Relaxed structures from a DFT study of Cu on Ni's site at the antiphase boundary on (110) in NiAl (Pm-3m)

They can include metastable forms and reference structures, such as a clean host or a free molecule. Learned potentials proposed many of the starting structures, and made any amorphous part.

A guest at one site (Al72CuNi71), relaxed in r2SCAN:
144
Lattice="0 8.1003 0 -8.5917 0 0 -1.4319 -2.842 24.3886" pbc="T T T"
Al -7.165 0.417 0.952
Al -4.301 0.417 0.952
Al -1.437 0.417 0.952
Ni -8.597 2.444 0.954
Ni -5.733 2.442 0.955
Ni -2.869 2.442 0.955
Al -7.164 4.467 0.953
Al -4.301 4.467 0.953
Al -1.437 4.467 0.953
Ni -8.597 6.492 0.953
Ni -5.733 6.493 0.955
Ni -2.869 6.492 0.955
Ni -8.597 0.413 2.978
Ni -5.734 0.412 2.977
Ni -2.868 0.412 2.977
Al -7.166 2.438 2.977
Al -4.301 2.439 2.977
Al -1.436 2.438 2.977
Ni -8.597 4.462 2.978
Ni -5.734 4.462 2.98
Ni -2.868 4.462 2.98
Al -7.166 6.489 2.977
Al -4.301 6.488 2.976
Al -1.436 6.489 2.977
Al -7.168 0.416 5.005
Al -4.301 0.417 4.998
Al -1.435 0.417 5.005
Ni -8.597 2.442 5.002
Ni -5.734 2.441 4.998
Ni -2.869 2.442 4.997
Al -7.165 4.467 5.004
Al -4.302 4.467 5.007
Al -1.438 4.467 5.004
Ni -8.597 6.488 5.001
Ni -5.735 6.492 4.995
Ni -2.868 6.492 4.995
Ni -8.598 0.427 7.042
Ni -5.727 0.426 7.022
Ni -2.877 0.426 7.022
Al -7.164 2.445 7.026
Al -4.301 2.448 7.023
Al -1.438 2.445 7.026
Ni -8.598 4.474 7.029
Ni -5.738 4.476 7.035
Ni -2.866 4.476 7.034
Al -7.166 6.496 7.025
Al -4.301 6.493 7.019
Al -1.437 6.495 7.025
Al -7.153 0.398 9.046
Al -1.451 0.398 9.046
Ni -5.727 6.475 9.045
Ni -2.875 6.475 9.045
Al -4.301 0.398 9.058
Ni -8.598 2.423 9.054
Ni -5.731 2.419 9.053
Ni -2.872 2.419 9.053
Al -7.164 4.45 9.062
Al -4.301 4.447 9.056
Al -1.439 4.449 9.062
Ni -8.597 6.479 9.058
Al -7.15 2.448 11.037
Al -4.301 2.415 11.039
Al -1.453 2.448 11.037
Al -7.14 6.436 11.033
Al -1.463 6.436 11.033
Al -4.301 6.481 11.036
Cu -8.597 0.363 11.136
Ni -5.734 0.394 11.067
Ni -2.867 0.394 11.068
Ni -8.597 4.441 11.072
Ni -5.708 4.441 11.075
Ni -2.894 4.441 11.075
Ni -7.17 -0.365 13.186
Ni -4.301 -0.37 13.194
Ni -1.431 -0.365 13.186
Al -5.734 1.647 13.233
Al -2.866 1.647 13.233
Ni -7.162 3.684 13.197
Ni -4.301 3.672 13.202
Ni -1.439 3.684 13.197
Al -8.596 5.699 13.234
Al -5.729 5.698 13.236
Al -2.871 5.698 13.236
Al -8.596 1.678 13.279
Al -8.596 -0.379 15.203
Al -5.732 -0.379 15.204
Al -2.868 -0.379 15.204
Ni -7.155 1.645 15.232
Ni -4.3 1.647 15.22
Ni -1.445 1.645 15.232
Al -8.596 3.675 15.213
Al -5.732 3.672 15.208
Al -2.868 3.672 15.207
Ni -7.163 5.696 15.224
Ni -4.3 5.699 15.221
Ni -1.437 5.696 15.224
Ni -7.163 -0.405 17.232
Ni -4.299 -0.407 17.233
Ni -1.436 -0.405 17.231
Al -8.596 1.627 17.248
Ni -7.16 3.646 17.238
Ni -4.299 3.645 17.235
Ni -1.438 3.646 17.238
Al -8.596 5.676 17.247
Al -5.732 5.676 17.247
Al -2.869 5.676 17.247
Al -5.729 1.625 17.25
Al -2.871 1.625 17.25
Al -8.596 -0.397 19.263
Al -5.732 -0.397 19.263
Al -2.868 -0.397 19.263
Ni -7.164 1.628 19.272
Ni -4.3 1.627 19.276
Ni -1.437 1.629 19.272
Al -8.596 3.653 19.265
Al -5.731 3.653 19.266
Al -2.869 3.653 19.266
Ni -7.164 5.679 19.271
Ni -4.3 5.678 19.273
Ni -1.436 5.679 19.271
Al -8.597 -2.419 21.292
Al -5.733 -2.419 21.292
Al -2.868 -2.419 21.292
Ni -7.165 -0.393 21.29
Ni -4.301 -0.392 21.291
Ni -1.436 -0.393 21.29
Al -8.596 1.631 21.293
Al -5.733 1.631 21.294
Al -2.868 1.631 21.294
Ni -7.165 3.658 21.292
Ni -4.301 3.658 21.292
Ni -1.436 3.657 21.293
Ni -7.165 -2.423 23.314
Ni -4.3 -2.422 23.313
Ni -1.437 -2.423 23.314
Al -8.596 -0.397 23.316
Al -5.733 -0.397 23.317
Al -2.869 -0.397 23.317
Ni -7.164 1.628 23.316
Ni -4.301 1.628 23.315
Ni -1.436 1.627 23.316
Al -8.596 3.653 23.317
Al -5.733 3.653 23.317
Al -2.869 3.653 23.317

A guest at one site (Al72CuNi71), relaxed in r2SCAN:
144
Lattice="0 8.1003 0 -8.5917 0 0 -1.4319 -2.842 24.3886" pbc="T T T"
Ni -8.597 2.443 0.948
Al -7.166 0.418 0.952
Al -4.301 0.417 0.951
Al -1.436 0.418 0.952
Ni -5.734 2.443 0.95
Ni -2.868 2.443 0.95
Al -7.166 4.468 0.953
Al -4.301 4.468 0.951
Al -1.436 4.468 0.952
Ni -8.597 6.493 0.956
Ni -5.734 6.493 0.956
Ni -2.868 6.493 0.957
Ni -8.597 0.413 2.982
Ni -5.734 0.414 2.977
Ni -2.868 0.414 2.977
Al -7.167 2.441 2.973
Al -4.301 2.441 2.967
Al -1.435 2.441 2.973
Ni -8.597 4.468 2.983
Ni -5.733 4.464 2.977
Ni -2.869 4.465 2.977
Al -7.164 6.491 2.977
Al -4.301 6.491 2.978
Al -1.437 6.491 2.977
Al -7.164 0.421 5.005
Al -4.301 0.418 5.003
Al -1.439 0.421 5.005
Ni -8.597 2.444 4.996
Ni -5.725 2.445 4.983
Ni -2.877 2.445 4.983
Al -7.163 4.47 5.005
Al -4.301 4.473 5.004
Al -1.439 4.47 5.005
Ni -8.597 6.493 5.002
Ni -5.736 6.496 4.999
Ni -2.866 6.496 4.999
Ni -8.598 0.426 7.031
Ni -5.73 0.432 7.034
Ni -2.874 0.432 7.034
Al -7.148 2.452 7
Al -4.301 2.451 7.02
Al -1.454 2.451 7
Ni -8.598 4.487 7.031
Ni -5.729 4.483 7.035
Ni -2.875 4.482 7.035
Al -7.163 6.501 7.026
Al -4.301 6.502 7.022
Al -1.44 6.501 7.026
Cu -8.597 2.435 9.048
Al -7.149 0.385 9.064
Al -4.301 0.41 9.065
Al -1.454 0.385 9.064
Ni -5.725 2.431 9.051
Ni -2.878 2.431 9.051
Al -7.149 4.478 9.064
Al -4.301 4.453 9.065
Al -1.454 4.478 9.064
Ni -8.597 6.482 9.053
Ni -5.719 6.482 9.055
Ni -2.884 6.482 9.055
Al -4.302 2.431 11.041
Al -7.164 6.48 11.041
Al -4.301 6.48 11.045
Al -1.439 6.481 11.041
Ni -8.596 0.397 11.073
Ni -5.728 0.4 11.077
Ni -2.873 0.4 11.077
Al -7.149 2.429 11.06
Al -1.454 2.429 11.059
Ni -8.597 4.449 11.074
Ni -5.73 4.451 11.075
Ni -2.872 4.45 11.075
Ni -7.162 -0.377 13.203
Ni -4.301 -0.378 13.2
Ni -1.439 -0.377 13.203
Al -8.596 1.641 13.234
Al -5.729 1.641 13.243
Al -2.872 1.641 13.243
Ni -7.164 3.674 13.203
Ni -4.301 3.675 13.2
Ni -1.437 3.674 13.203
Al -8.596 5.695 13.236
Al -5.733 5.692 13.237
Al -2.867 5.692 13.237
Al -8.596 -0.385 15.207
Al -5.732 -0.385 15.21
Al -2.868 -0.385 15.209
Ni -7.165 1.642 15.223
Ni -4.3 1.64 15.226
Ni -1.435 1.642 15.223
Al -8.596 3.667 15.208
Al -5.731 3.666 15.209
Al -2.869 3.666 15.209
Ni -7.163 5.692 15.223
Ni -4.3 5.691 15.221
Ni -1.437 5.692 15.223
Ni -7.164 -0.413 17.235
Ni -4.299 -0.413 17.235
Ni -1.435 -0.413 17.234
Al -8.596 1.619 17.248
Al -5.733 1.618 17.248
Al -2.868 1.618 17.249
Ni -7.164 3.638 17.233
Ni -4.3 3.636 17.236
Ni -1.435 3.637 17.233
Al -8.596 5.669 17.248
Al -5.732 5.668 17.247
Al -2.868 5.668 17.248
Al -8.596 -0.403 19.264
Al -5.732 -0.403 19.263
Al -2.868 -0.403 19.263
Ni -7.164 1.621 19.273
Ni -4.3 1.622 19.273
Ni -1.436 1.622 19.273
Al -8.596 3.647 19.264
Al -5.733 3.647 19.264
Al -2.868 3.647 19.264
Ni -7.164 5.672 19.272
Ni -4.3 5.673 19.272
Ni -1.436 5.672 19.273
Al -8.596 -2.423 21.292
Al -5.733 -2.422 21.292
Al -2.869 -2.422 21.292
Ni -7.164 -0.395 21.29
Ni -4.301 -0.395 21.289
Ni -1.437 -0.396 21.29
Al -8.596 1.628 21.292
Al -5.733 1.628 21.292
Al -2.869 1.628 21.292
Ni -7.164 3.655 21.291
Ni -4.301 3.655 21.292
Ni -1.437 3.655 21.294
Ni -7.165 -2.423 23.314
Ni -4.3 -2.424 23.313
Ni -1.437 -2.425 23.312
Al -8.597 -0.399 23.314
Al -5.732 -0.399 23.315
Al -2.869 -0.399 23.314
Ni -7.165 1.626 23.314
Ni -4.3 1.626 23.314
Ni -1.437 1.626 23.312
Al -8.596 3.652 23.318
Al -5.733 3.652 23.317
Al -2.869 3.651 23.318

A guest at one site (Al72CuNi71), relaxed in r2SCAN:
144
Lattice="0 8.1003 0 -8.5917 0 0 -1.4319 -2.842 24.3886" pbc="T T T"
Al -7.167 0.418 0.948
Al -4.301 0.418 0.943
Al -1.435 0.418 0.948
Ni -8.597 2.445 0.958
Ni -5.734 2.443 0.952
Ni -2.868 2.444 0.952
Al -7.165 4.468 0.952
Al -4.301 4.468 0.953
Al -1.436 4.468 0.952
Ni -8.597 6.492 0.956
Ni -5.734 6.493 0.952
Ni -2.868 6.493 0.952
Ni -8.597 0.415 2.977
Ni -5.726 0.415 2.965
Ni -2.876 0.414 2.965
Al -7.164 2.441 2.977
Al -4.301 2.443 2.974
Al -1.437 2.441 2.977
Ni -8.597 4.466 2.986
Ni -5.736 4.465 2.98
Ni -2.865 4.464 2.979
Al -7.164 6.492 2.975
Al -4.301 6.489 2.974
Al -1.438 6.492 2.976
Al -7.147 0.419 4.982
Al -4.301 0.42 5.002
Al -1.455 0.419 4.982
Ni -8.597 2.445 5.001
Ni -5.729 2.444 4.997
Ni -2.874 2.444 4.997
Al -7.162 4.47 5.008
Al -4.301 4.47 5.003
Al -1.44 4.47 5.008
Ni -8.597 6.491 4.996
Ni -5.729 6.495 4.996
Ni -2.873 6.495 4.996
Cu -8.598 0.431 7.034
Ni -5.725 0.431 7.037
Ni -2.879 0.431 7.037
Al -4.301 2.447 7.026
Al -7.148 2.473 7.026
Al -1.455 2.473 7.026
Ni -8.598 4.48 7.038
Ni -5.716 4.482 7.039
Ni -2.888 4.482 7.039
Al -7.149 6.478 7.025
Al -4.301 6.505 7.026
Al -1.454 6.478 7.025
Al -7.147 0.406 9.089
Al -4.301 0.406 9.07
Al -1.455 0.406 9.089
Ni -8.597 2.433 9.053
Ni -5.73 2.431 9.055
Ni -2.873 2.431 9.055
Al -7.164 4.456 9.066
Al -4.301 4.456 9.073
Al -1.439 4.456 9.066
Ni -8.597 6.481 9.052
Ni -5.73 6.481 9.055
Ni -2.873 6.481 9.055
Al -7.166 2.431 11.04
Al -4.302 2.433 11.042
Al -1.437 2.431 11.04
Al -7.166 6.481 11.04
Al -4.302 6.476 11.042
Al -1.437 6.481 11.04
Ni -8.597 0.401 11.074
Ni -5.725 0.397 11.087
Ni -2.877 0.397 11.087
Ni -5.737 4.449 11.076
Ni -2.865 4.449 11.075
Ni -8.597 4.452 11.073
Ni -7.167 -0.375 13.201
Ni -4.301 -0.379 13.204
Ni -1.435 -0.376 13.201
Al -8.596 1.643 13.235
Al -5.731 1.643 13.238
Al -2.869 1.643 13.238
Ni -7.164 3.674 13.2
Ni -4.301 3.676 13.199
Ni -1.437 3.674 13.2
Al -8.596 5.692 13.234
Al -5.734 5.694 13.236
Al -2.867 5.694 13.236
Al -8.596 -0.384 15.208
Al -5.733 -0.384 15.208
Al -2.868 -0.384 15.208
Ni -7.164 1.642 15.221
Ni -4.3 1.641 15.224
Ni -1.436 1.642 15.22
Al -8.596 3.666 15.207
Al -5.732 3.666 15.206
Al -2.868 3.666 15.207
Ni -7.165 5.692 15.222
Ni -4.3 5.692 15.22
Ni -1.435 5.692 15.221
Ni -7.164 -0.414 17.233
Ni -4.3 -0.413 17.233
Ni -1.435 -0.415 17.233
Al -8.597 1.618 17.247
Al -5.733 1.618 17.247
Al -2.867 1.618 17.247
Ni -7.163 3.636 17.233
Ni -4.299 3.637 17.232
Ni -1.436 3.636 17.232
Al -8.596 5.668 17.246
Al -5.732 5.668 17.246
Al -2.868 5.668 17.246
Al -8.596 -0.402 19.263
Al -5.732 -0.403 19.263
Al -2.868 -0.402 19.262
Ni -7.164 1.622 19.272
Ni -4.3 1.623 19.272
Ni -1.437 1.623 19.274
Al -8.596 3.647 19.262
Al -5.732 3.647 19.262
Al -2.868 3.647 19.262
Ni -7.164 5.673 19.271
Ni -4.3 5.673 19.269
Ni -1.436 5.673 19.271
Al -8.596 -2.422 21.289
Al -5.732 -2.422 21.29
Al -2.869 -2.422 21.289
Ni -7.164 -0.395 21.29
Ni -4.3 -0.396 21.29
Ni -1.437 -0.395 21.289
Al -8.596 1.628 21.292
Al -5.733 1.628 21.292
Al -2.869 1.628 21.292
Ni -7.165 3.655 21.29
Ni -4.3 3.655 21.29
Ni -1.437 3.655 21.289
Ni -7.165 -2.424 23.309
Ni -4.299 -2.424 23.31
Ni -1.437 -2.425 23.306
Al -8.598 -0.399 23.316
Al -5.733 -0.398 23.315
Al -2.868 -0.399 23.316
Ni -7.165 1.626 23.315
Ni -4.3 1.626 23.315
Ni -1.436 1.626 23.314
Al -8.597 3.651 23.316
Al -5.733 3.651 23.314
Al -2.868 3.651 23.315

A guest at one site (Al72CuNi71), relaxed in r2SCAN:
144
Lattice="0 8.1003 0 -8.5917 0 0 -1.4319 -2.842 24.3886" pbc="T T T"
Al -7.147 0.419 0.929
Al -4.301 0.419 0.948
Al -1.454 0.419 0.929
Al -4.301 4.469 0.947
Ni -8.597 2.447 0.955
Ni -5.729 2.444 0.954
Ni -2.873 2.444 0.953
Al -7.162 4.469 0.953
Al -1.439 4.469 0.953
Ni -8.597 6.493 0.955
Ni -5.728 6.495 0.953
Ni -2.873 6.495 0.953
Cu -8.597 0.417 2.983
Ni -5.726 0.416 2.98
Ni -2.876 0.416 2.981
Al -4.301 2.439 2.978
Al -7.147 2.466 2.979
Al -1.454 2.466 2.979
Ni -8.597 4.467 2.98
Ni -5.715 4.467 2.98
Ni -2.887 4.467 2.98
Al -7.147 6.471 2.978
Al -4.301 6.498 2.978
Al -1.454 6.47 2.978
Al -7.147 0.424 5.034
Al -4.301 0.423 5.014
Al -1.455 0.424 5.034
Ni -5.729 2.448 5.001
Ni -2.874 2.448 5.002
Ni -8.597 2.45 5
Al -7.163 4.474 5.008
Al -4.301 4.474 5.014
Al -1.44 4.474 5.008
Ni -8.597 6.497 5
Ni -5.729 6.499 5.001
Ni -2.873 6.499 5.001
Ni -8.598 0.434 7.041
Al -7.164 2.452 7.028
Al -4.301 2.455 7.03
Al -1.439 2.452 7.028
Ni -8.598 4.484 7.035
Ni -5.738 4.484 7.039
Ni -2.866 4.484 7.04
Al -7.164 6.503 7.027
Al -4.301 6.5 7.029
Al -1.438 6.503 7.027
Ni -5.726 0.434 7.055
Ni -2.878 0.434 7.055
Al -7.167 0.405 9.07
Al -4.301 0.405 9.076
Al -1.436 0.405 9.07
Ni -8.598 2.431 9.051
Ni -5.734 2.43 9.055
Ni -2.869 2.43 9.055
Al -7.166 4.455 9.067
Al -4.301 4.455 9.066
Al -1.437 4.455 9.067
Ni -8.597 6.479 9.051
Ni -5.734 6.479 9.054
Ni -2.869 6.48 9.054
Al -7.166 2.428 11.04
Al -4.301 2.429 11.04
Al -1.437 2.428 11.04
Al -7.166 6.478 11.039
Al -4.302 6.477 11.04
Al -1.437 6.478 11.039
Ni -8.597 0.395 11.079
Ni -5.734 0.397 11.078
Ni -2.868 0.396 11.078
Ni -8.597 4.446 11.074
Ni -5.733 4.447 11.072
Ni -2.868 4.447 11.073
Ni -7.165 -0.379 13.199
Ni -4.301 -0.379 13.199
Ni -1.437 -0.379 13.199
Al -8.596 1.641 13.235
Al -5.732 1.641 13.235
Al -2.868 1.641 13.235
Ni -7.164 3.672 13.198
Ni -4.301 3.673 13.198
Ni -1.437 3.672 13.198
Al -8.596 5.691 13.233
Al -5.732 5.691 13.233
Al -2.868 5.691 13.233
Al -8.596 -0.386 15.205
Al -5.732 -0.386 15.206
Al -2.869 -0.386 15.205
Ni -7.164 1.639 15.22
Ni -4.3 1.639 15.22
Ni -1.436 1.639 15.222
Al -8.596 3.664 15.204
Al -5.732 3.664 15.205
Al -2.869 3.664 15.205
Ni -7.164 5.689 15.218
Ni -4.3 5.689 15.218
Ni -1.436 5.689 15.218
Ni -7.164 -0.415 17.231
Ni -4.299 -0.415 17.232
Ni -1.436 -0.414 17.23
Al -8.595 1.617 17.246
Al -5.732 1.617 17.246
Al -2.869 1.617 17.246
Ni -7.164 3.636 17.231
Ni -4.299 3.635 17.231
Ni -1.436 3.635 17.23
Al -8.596 5.667 17.242
Al -5.732 5.667 17.243
Al -2.868 5.667 17.242
Al -8.597 -0.403 19.261
Al -5.732 -0.403 19.26
Al -2.867 -0.403 19.261
Ni -7.165 1.622 19.272
Ni -4.3 1.622 19.272
Ni -1.436 1.622 19.271
Al -8.597 3.647 19.261
Al -5.732 3.646 19.26
Al -2.867 3.647 19.261
Ni -7.165 5.672 19.266
Ni -4.299 5.672 19.266
Ni -1.436 5.672 19.264
Al -8.598 -2.422 21.287
Al -5.732 -2.422 21.281
Al -2.867 -2.422 21.287
Ni -7.165 -0.395 21.287
Ni -4.3 -0.395 21.287
Ni -1.436 -0.394 21.292
Al -8.597 1.628 21.29
Al -5.733 1.628 21.292
Al -2.868 1.628 21.29
Ni -7.165 3.654 21.287
Ni -4.3 3.654 21.287
Ni -1.437 3.653 21.292
Ni -7.157 -2.423 23.299
Ni -4.308 -2.423 23.299
Ni -1.436 -2.423 23.311
Al -8.595 -0.398 23.315
Al -5.733 -0.395 23.313
Al -2.87 -0.399 23.315
Ni -7.168 1.627 23.313
Ni -4.296 1.627 23.313
Ni -1.437 1.627 23.317
Al -5.732 3.65 23.313
Al -8.596 3.653 23.315
Al -2.869 3.653 23.315

A guest at one site (Al72CuNi71), relaxed in r2SCAN:
144
Lattice="0 8.1003 0 -8.5917 0 0 -1.4319 -2.842 24.3886" pbc="T T T"
Al -7.147 0.396 0.953
Al -4.301 0.423 0.953
Al -1.454 0.396 0.953
Cu -8.597 2.444 0.955
Ni -5.725 2.444 0.955
Ni -2.877 2.444 0.956
Al -7.147 4.491 0.954
Al -4.301 4.464 0.954
Al -1.454 4.491 0.954
Ni -8.597 6.494 0.956
Ni -5.715 6.494 0.956
Ni -2.886 6.494 0.956
Ni -8.597 0.416 2.98
Ni -5.729 0.416 2.983
Ni -2.873 0.416 2.983
Al -7.147 2.443 3.003
Al -4.301 2.442 2.984
Al -1.455 2.443 3.003
Ni -8.597 4.468 2.981
Ni -5.729 4.466 2.983
Ni -2.873 4.466 2.983
Al -7.163 6.493 2.979
Al -4.301 6.493 2.985
Al -1.439 6.493 2.979
Al -7.165 0.423 5.01
Al -4.301 0.421 5.012
Al -1.438 0.423 5.01
Ni -8.597 2.447 5.001
Ni -5.726 2.448 5.015
Ni -2.877 2.448 5.014
Al -7.165 4.473 5.01
Al -4.301 4.476 5.013
Al -1.438 4.473 5.01
Ni -8.597 6.497 4.996
Ni -5.737 6.498 5.001
Ni -2.866 6.498 5
Ni -8.598 0.433 7.038
Ni -5.735 0.434 7.042
Ni -2.869 0.434 7.042
Al -7.167 2.453 7.03
Al -4.301 2.453 7.035
Al -1.435 2.453 7.03
Ni -8.598 4.486 7.038
Ni -5.735 4.485 7.042
Ni -2.869 4.485 7.042
Al -7.166 6.503 7.027
Al -4.301 6.503 7.026
Al -1.437 6.503 7.027
Al -7.166 0.406 9.067
Al -4.301 0.406 9.068
Al -1.436 0.406 9.067
Ni -8.597 2.431 9.057
Ni -5.735 2.431 9.056
Ni -2.868 2.431 9.056
Al -7.167 4.456 9.067
Al -4.301 4.456 9.068
Al -1.436 4.456 9.067
Ni -8.597 6.481 9.052
Ni -5.734 6.481 9.051
Ni -2.869 6.481 9.051
Al -7.165 2.429 11.04
Al -4.302 2.429 11.04
Al -1.437 2.429 11.04
Al -7.165 6.479 11.038
Al -4.302 6.479 11.037
Al -1.438 6.479 11.038
Ni -8.597 0.398 11.075
Ni -5.733 0.398 11.073
Ni -2.869 0.398 11.073
Ni -8.597 4.447 11.075
Ni -5.733 4.448 11.074
Ni -2.869 4.448 11.074
Ni -7.165 -0.378 13.197
Ni -4.301 -0.377 13.196
Ni -1.437 -0.378 13.196
Al -8.596 1.641 13.233
Al -5.732 1.641 13.234
Al -2.868 1.641 13.233
Ni -7.164 3.672 13.199
Ni -4.301 3.672 13.199
Ni -1.437 3.672 13.201
Al -8.596 5.691 13.232
Al -5.732 5.691 13.233
Al -2.868 5.691 13.232
Al -8.596 -0.386 15.202
Al -5.732 -0.386 15.203
Al -2.868 -0.386 15.202
Ni -7.164 1.639 15.219
Ni -4.3 1.639 15.219
Ni -1.436 1.639 15.218
Al -8.595 3.664 15.205
Al -5.732 3.664 15.206
Al -2.869 3.664 15.206
Ni -7.164 5.69 15.218
Ni -4.3 5.69 15.218
Ni -1.436 5.689 15.217
Ni -7.164 -0.415 17.227
Ni -4.298 -0.415 17.227
Ni -1.436 -0.415 17.224
Al -8.597 1.616 17.244
Al -5.732 1.617 17.243
Al -2.867 1.616 17.244
Ni -7.164 3.635 17.233
Ni -4.299 3.635 17.233
Ni -1.436 3.635 17.231
Al -8.597 5.667 17.244
Al -5.732 5.666 17.243
Al -2.867 5.667 17.244
Al -8.598 -0.404 19.257
Al -5.732 -0.404 19.252
Al -2.866 -0.403 19.257
Ni -7.165 1.622 19.268
Ni -4.299 1.622 19.268
Ni -1.436 1.624 19.273
Al -8.596 3.647 19.261
Al -5.732 3.647 19.262
Al -2.868 3.647 19.261
Ni -7.165 5.671 19.268
Ni -4.3 5.671 19.268
Ni -1.436 5.671 19.273
Al -8.595 -2.422 21.289
Al -5.733 -2.425 21.288
Al -2.87 -2.422 21.29
Ni -7.157 -0.396 21.275
Ni -4.308 -0.396 21.275
Ni -1.437 -0.396 21.287
Al -8.595 1.627 21.29
Al -5.733 1.63 21.288
Al -2.87 1.627 21.29
Ni -7.168 3.654 21.29
Ni -4.297 3.654 21.289
Ni -1.437 3.654 21.294
Ni -7.16 -2.424 23.312
Ni -4.304 -2.424 23.312
Ni -1.436 -2.426 23.312
Al -8.579 -0.399 23.292
Al -5.732 -0.399 23.311
Al -2.886 -0.399 23.292
Ni -7.16 1.626 23.312
Ni -4.305 1.626 23.312
Ni -1.436 1.627 23.314
Al -8.594 3.651 23.317
Al -5.733 3.652 23.311
Al -2.871 3.651 23.317
